Relaxed surfaces of FeAl2Cu2 (I4/mmm)

Miller indices refer to the conventional cell with roughly a = 2.9 Å, c = 14.4 Å. A slab's termination, or an adsorbate's site, needn't be the most stable one. Unless it was free, the lattice is the bulk crystal's, which may come from another functional.

A (001) slab (8 Al, 8 Cu and 4 Fe atoms), relaxed in r2SCAN with the first 8 atoms held:
20
Lattice="4.1279 0 0 0 4.1206 0 0 0 26.8405" pbc="T T F"
Cu 2.064 0 11.247
Cu 0 2.06 11.247
Cu 0 0 12.681
Cu 2.064 2.06 12.681
Al 2.064 0 14.159
Al 0 2.06 14.159
Fe 0 0 15.509
Fe 2.064 2.06 15.509
Al 0 0 7.12
Al 2.064 2.06 7.12
Fe 2.064 0 8.349
Fe 0 2.06 8.349
Al 0 0 9.787
Al 2.064 2.06 9.787
Al 2.064 0 16.843
Al 0 2.06 16.843
Cu 0 0 18.337
Cu 2.064 2.06 18.337
Cu 2.064 0 19.627
Cu 0 2.06 19.627

A (110) slab (12 Al, 12 Cu and 6 Fe atoms), relaxed in r2SCAN:
30
Lattice="4.1279 0 0 -2.064 7.0894 0 0 0 24.4415" pbc="T T F"
Fe 2.064 0 7.018
Al 0 1.473 6.993
Al 2.064 5.616 6.993
Cu 2.064 2.838 7.069
Cu 0 4.251 7.069
Fe 0 0 9.078
Al 2.064 1.386 9.147
Cu 0 2.837 9.138
Cu 2.064 4.252 9.138
Al 0 5.703 9.147
Fe 2.064 0 11.187
Al 0 1.35 11.183
Cu 2.064 2.829 11.202
Cu 0 4.26 11.202
Al 2.064 5.74 11.183
Cu 0 2.829 13.239
Cu 2.064 4.26 13.239
Fe 0 0 13.254
Al 2.064 1.35 13.258
Al 0 5.74 13.258
Al 0 1.386 15.294
Cu 2.064 2.837 15.304
Cu 0 4.252 15.304
Al 2.064 5.703 15.294
Fe 2.064 0 15.364
Fe 0 0 17.424
Al 2.064 1.474 17.449
Cu 0 2.838 17.373
Cu 2.064 4.251 17.373
Al 0 5.616 17.449

A (105) slab (24 Al, 24 Cu and 12 Fe atoms), relaxed in r2SCAN:
60
Lattice="5.8326 0 0 -1.4711 10.1693 0 0 0 24.4038" pbc="T T F"
Al 0.016 3.81 6.955
Al 2.932 3.81 6.955
Fe 1.468 1.777 7.053
Fe 4.384 1.777 7.053
Cu 1.469 5.824 7.144
Cu 4.385 5.824 7.144
Al 1.452 9.901 7.109
Al 4.368 9.901 7.109
Cu 0.003 7.815 7.169
Cu 2.919 7.815 7.169
Cu 1.468 3.773 9.087
Cu 4.385 3.773 9.087
Fe -0.001 9.915 9.14
Fe 2.915 9.915 9.14
Al 0.013 1.719 9.167
Al 2.929 1.719 9.167
Cu 0.009 5.818 9.155
Cu 2.925 5.818 9.155
Al 1.461 7.904 9.207
Al 4.377 7.904 9.207
Cu 0.012 3.749 11.141
Cu 2.928 3.749 11.141
Cu 1.473 1.707 11.205
Cu 4.389 1.707 11.205
Al 1.468 5.809 11.227
Al 4.384 5.809 11.227
Fe 0.005 7.805 11.185
Fe 2.921 7.805 11.185
Al 1.461 9.797 11.162
Al 4.377 9.797 11.162
Cu 0.014 1.621 13.199
Cu 2.93 1.621 13.199
Al 1.471 3.7 13.241
Al 4.388 3.7 13.241
Fe 0.011 5.692 13.219
Fe 2.927 5.692 13.219
Al 1.464 7.688 13.177
Al 4.38 7.688 13.177
Cu 0.003 9.748 13.263
Cu 2.92 9.748 13.263
Al 1.474 1.609 15.237
Al 4.39 1.609 15.237
Al 1.471 5.593 15.197
Al 4.387 5.593 15.197
Cu 0.007 7.679 15.249
Cu 2.923 7.679 15.249
Fe 0.017 3.582 15.264
Fe 2.933 3.582 15.264
Cu 1.463 9.724 15.317
Cu 4.38 9.724 15.317
Cu 0.013 5.682 17.235
Cu 2.929 5.682 17.235
Al 1.48 3.596 17.295
Al 4.396 3.596 17.295
Cu 1.463 7.673 17.259
Cu 4.38 7.673 17.259
Fe 0.019 1.55 17.351
Fe 2.935 1.55 17.351
Al -0.001 9.687 17.449
Al 2.916 9.687 17.449

A (107) slab (28 Al, 28 Cu and 14 Fe atoms), relaxed in r2SCAN with the first 26 atoms held:
70
Lattice="5.8326 0 0 1.44 12.4275 0 0 0 25.403" pbc="T T F"
Fe 2.911 10.484 10.674
Fe 5.827 10.484 10.674
Al 0.01 0.023 10.95
Al 2.927 0.023 10.95
Cu 1.466 2.064 11.332
Cu 4.382 2.064 11.332
Cu 2.921 4.08 11.678
Cu 5.838 4.08 11.678
Al 1.461 6.121 12.061
Al 4.377 6.121 12.061
Fe 2.916 8.089 12.337
Fe 5.833 8.089 12.337
Al 1.456 10.056 12.614
Al 4.372 10.056 12.614
Cu 2.911 12.097 12.996
Cu 5.827 12.097 12.996
Cu 2.927 1.685 13.342
Cu 5.843 1.685 13.342
Al 1.466 3.726 13.725
Al 4.382 3.726 13.725
Fe 2.921 5.693 14.001
Fe 5.838 5.693 14.001
Al 1.461 7.661 14.277
Al 4.377 7.661 14.277
Cu 2.916 9.702 14.66
Cu 5.833 9.702 14.66
Al 2.923 0.943 7.064
Al 5.839 0.943 7.064
Fe 1.464 2.905 7.316
Fe 4.381 2.905 7.316
Al 2.922 4.898 7.553
Al 5.838 4.898 7.553
Cu 1.461 6.853 8.035
Cu 4.377 6.853 8.035
Cu 2.915 8.804 8.379
Cu 5.831 8.804 8.379
Al 1.451 10.868 8.694
Al 4.367 10.868 8.694
Fe 1.466 0.424 8.951
Fe 4.382 0.424 8.951
Al 2.919 2.415 9.342
Al 5.835 2.415 9.342
Cu 1.46 4.445 9.657
Cu 4.376 4.445 9.657
Cu 2.917 6.458 10.007
Cu 5.833 6.458 10.007
Al 1.456 8.5 10.395
Al 4.372 8.5 10.395
Cu 1.464 11.715 15.007
Cu 4.38 11.715 15.007
Al 1.46 1.327 15.369
Al 4.377 1.327 15.369
Fe 2.925 3.291 15.685
Fe 5.841 3.291 15.685
Al 1.466 5.277 15.942
Al 4.383 5.277 15.942
Cu 2.922 7.366 16.262
Cu 5.838 7.366 16.262
Cu 1.462 9.311 16.716
Cu 4.378 9.311 16.716
Al 2.934 11.303 17.094
Al 5.85 11.303 17.094
Fe 2.998 0.891 17.424
Fe 5.915 0.891 17.424
Al 1.49 2.94 17.681
Al 4.406 2.94 17.681
Cu 2.93 4.982 17.984
Cu 5.846 4.982 17.984
Cu 1.467 6.954 18.131
Cu 4.384 6.954 18.131
